Relaxed point defects in CuZn14Al6Ga3TaV7N32 (P1)

Each is one defect in a periodic cell, named by the atoms that it adds and removes. Nearby atoms may have rearranged, and its site needn't be the most stable one. Unless it was free, the lattice is the bulk crystal's, which may come from another functional.

Li in place of one Zn atom (Al12Cu2Ga6LiN64Ta2V14Zn27, charge -1), loosely relaxed in HSE06:
128
Lattice="-8.4135 -0.0163 5.1658 8.4456 -0.0157 5.1622 -2.5612 16.6569 -0.0037" pbc="T T T"
N -1.832 3.943 1.804
N -3.116 12.132 1.803
N -1.42 7.138 1.871
N -2.542 15.421 1.943
N 1.328 4.958 2.039
N -4.25 6.228 2.041
N -0.672 10.379 2.05
N 0.03 13.277 2.037
N -2.462 0.935 2.109
N 0.624 2.061 2.058
N -3.557 9.125 2.051
N -5.58 14.449 2.066
Al -4.245 1.182 2.545
Zn 1.281 0.176 2.598
Ga -1.234 2.31 2.6
V 1.808 3.302 2.589
Zn -3.648 4.356 2.573
Zn -0.636 5.38 2.583
Al 2.392 6.417 2.573
V -3.039 7.474 2.577
Zn -0.065 8.511 2.579
Zn -5.511 9.479 2.573
Al -2.467 10.57 2.579
V 0.541 11.621 2.575
Zn -4.937 12.628 2.556
Zn -1.916 13.606 2.575
Al 1.084 14.733 2.569
Ta -4.343 15.798 2.585
N -4.41 1.136 4.434
N 4.018 1.14 4.424
N -6.54 3.309 4.369
N 1.888 3.315 4.364
N -2.911 7.468 4.367
N 5.518 7.466 4.365
N -7.752 11.606 4.366
N 0.681 11.612 4.366
N 0.957 14.916 4.436
N -1.222 2.46 4.529
N -6.093 6.556 4.457
N 2.334 6.555 4.454
N -2.511 10.683 4.463
N -7.408 14.882 4.452
N -4.219 15.74 4.503
N 4.228 15.767 4.487
N 1.32 0.09 4.647
N -3.564 4.243 4.608
N 4.865 4.244 4.608
N -0.772 5.358 4.618
N -8.408 8.358 4.631
N 0.017 8.363 4.629
N -5.641 9.463 4.629
N 2.784 9.455 4.628
N 3.634 12.424 4.623
N -4.834 12.481 4.631
N -2.037 13.566 4.622
N -7.084 0.067 4.652
Ga -4.808 2.894 5.143
Ga 3.622 2.89 5.138
Zn 4.206 6.09 5.148
Li 2.912 14.372 5.139
V -7.932 16.443 5.132
V 0.489 16.443 5.126
Cu -2.432 0.88 5.198
Cu 5.984 0.853 5.199
Zn -7.827 1.888 5.173
Zn 0.602 1.899 5.177
V -1.836 3.976 5.173
V 6.593 3.976 5.172
Zn -7.279 5.032 5.158
Zn 1.15 5.034 5.157
Zn -4.222 6.09 5.15
Al -1.254 7.082 5.152
Al 7.176 7.08 5.15
V -6.697 8.097 5.163
V 1.731 8.095 5.162
Zn -3.687 9.173 5.163
Zn 4.744 9.179 5.154
Zn -9.07 10.238 5.157
Zn -0.64 10.243 5.152
Al -6.102 11.211 5.155
Al 2.335 11.21 5.154
V -3.119 12.231 5.165
V 5.305 12.219 5.16
Zn -8.536 13.309 5.155
Zn -0.085 13.322 5.159
Zn -5.521 14.359 5.175
Ga -2.485 15.373 5.18
Ga 5.929 15.355 5.179
N -1.815 3.925 6.968
N -1.404 7.123 7.036
N -6.675 7.969 6.957
N 1.754 7.969 6.957
N -6.267 11.216 7.036
N 2.16 11.212 7.034
N -3.097 12.122 6.959
N -7.825 16.409 6.982
N 0.598 16.405 6.992
N -4.934 2.83 7.1
N 3.493 2.828 7.098
N -2.536 15.408 7.104
N 0.639 2.046 7.23
N 1.344 4.942 7.205
N -4.234 6.213 7.204
N -3.542 9.111 7.215
N -0.656 10.365 7.206
N 0.049 13.262 7.202
N -5.576 14.417 7.227
N -2.441 0.922 7.265
Al -4.222 1.172 7.712
Zn -3.631 4.342 7.74
Zn -0.62 5.364 7.747
Al 2.408 6.401 7.738
V -3.023 7.459 7.742
Zn -0.05 8.498 7.741
Zn -5.496 9.464 7.739
Al -2.449 10.553 7.747
V 0.558 11.604 7.738
Zn -1.894 13.599 7.745
Al 1.118 14.717 7.712
Zn 1.299 0.158 7.759
Ga -1.219 2.295 7.772
V 1.824 3.286 7.755
Zn -4.917 12.597 7.776
Ta -4.321 15.802 7.785
N -2.476 10.651 9.625
N -1.208 2.44 9.7
N -0.755 5.341 9.781
N -2.017 13.55 9.778

Li in place of one Zn atom (Al12Cu2Ga6LiN64Ta2V14Zn27, atomic moments summing to 0.9 μB), relaxed in HSE06:
128
Lattice="-8.4135 -0.0163 5.1658 8.4456 -0.0157 5.1622 -2.5612 16.6569 -0.0037" pbc="T T T"
N -1.84 3.965 1.805
N -3.122 12.133 1.799
N -1.42 7.136 1.871
N -2.57 15.429 1.934
N -2.462 0.976 2.023
N 1.325 4.956 2.048
N -4.254 6.228 2.042
N -3.559 9.123 2.05
N -0.675 10.381 2.046
N 0.022 13.282 2.032
N 0.623 2.063 2.061
N -5.563 14.474 2.064
Al -4.258 1.197 2.545
Zn 1.275 0.177 2.591
Ga -1.222 2.338 2.608
V 1.81 3.304 2.596
Zn -3.661 4.37 2.588
Zn -0.631 5.4 2.598
Al 2.392 6.42 2.578
V -3.041 7.475 2.578
Zn -0.066 8.515 2.578
Zn -5.513 9.481 2.57
Al -2.47 10.569 2.575
V 0.538 11.62 2.572
Zn -4.94 12.626 2.551
Zn -1.92 13.601 2.566
Al 1.074 14.729 2.569
Ta -4.343 15.817 2.605
N -4.4 1.135 4.429
N 4.053 1.133 4.449
N -6.536 3.313 4.378
N 1.887 3.311 4.372
N -2.913 7.467 4.368
N 5.518 7.461 4.367
N -7.757 11.607 4.363
N 0.678 11.611 4.362
N -7.408 14.886 4.45
N 0.957 14.924 4.443
N -1.23 2.453 4.527
N -6.097 6.552 4.459
N 2.334 6.55 4.458
N -2.516 10.685 4.46
N -4.224 15.738 4.512
N 4.214 15.801 4.466
N 1.317 0.09 4.641
N -3.559 4.243 4.62
N 4.878 4.236 4.624
N -0.778 5.352 4.631
N -8.411 8.355 4.629
N 0.015 8.361 4.628
N -5.644 9.46 4.626
N 2.783 9.454 4.626
N 3.629 12.432 4.623
N -4.84 12.48 4.623
N -2.039 13.567 4.611
N -7.085 0.064 4.651
Ga 3.61 2.893 5.143
Zn -0.644 10.24 5.149
Al -6.107 11.206 5.15
Li 2.908 14.35 5.145
V -7.93 16.443 5.131
V 0.476 16.444 5.127
Cu 6.104 0.826 5.202
Cu -2.413 0.857 5.18
Zn -7.794 1.898 5.177
Zn 0.596 1.902 5.186
Ga -4.802 2.893 5.151
V -1.837 3.973 5.186
V 6.589 3.983 5.188
Zn -7.27 5.038 5.169
Zn 1.151 5.038 5.164
Zn -4.225 6.096 5.155
Zn 4.202 6.1 5.155
Al -1.256 7.084 5.157
Al 7.175 7.083 5.152
V -6.699 8.096 5.163
V 1.728 8.095 5.162
Zn -3.691 9.172 5.161
Zn 4.742 9.177 5.152
Zn -9.076 10.236 5.154
Al 2.332 11.208 5.15
V -3.124 12.229 5.16
V 5.301 12.221 5.158
Zn -8.544 13.304 5.152
Zn -0.091 13.312 5.155
Zn -5.532 14.335 5.169
Ga -2.476 15.361 5.175
Ga 5.933 15.351 5.167
N -1.815 3.91 6.985
N -1.405 7.118 7.041
N -6.678 7.968 6.957
N 1.751 7.971 6.956
N -6.272 11.216 7.032
N 2.159 11.217 7.031
N -3.1 12.121 6.953
N -7.829 16.409 6.984
N 0.606 16.407 6.986
N -4.933 2.825 7.11
N 3.49 2.837 7.101
N -2.532 15.409 7.098
N 0.636 2.042 7.241
N 1.339 4.94 7.215
N -4.235 6.207 7.209
N -3.543 9.107 7.214
N -0.659 10.367 7.203
N 0.052 13.269 7.195
N -5.582 14.413 7.223
N -2.444 0.907 7.268
Al -4.229 1.167 7.72
Zn -3.631 4.347 7.743
Zn -0.626 5.366 7.74
Al 2.405 6.407 7.74
V -3.025 7.457 7.744
Zn -0.051 8.5 7.74
Zn -5.499 9.463 7.736
Al -2.452 10.551 7.742
V 0.555 11.605 7.734
Zn -1.89 13.589 7.736
Al 1.121 14.715 7.709
Ta -4.322 15.784 7.735
Zn 1.301 0.157 7.757
Ga -1.216 2.284 7.784
V 1.82 3.289 7.763
Zn -4.919 12.582 7.771
N -2.483 10.656 9.621
N -1.23 2.369 9.747
N -0.766 5.32 9.79
N -2.025 13.56 9.768
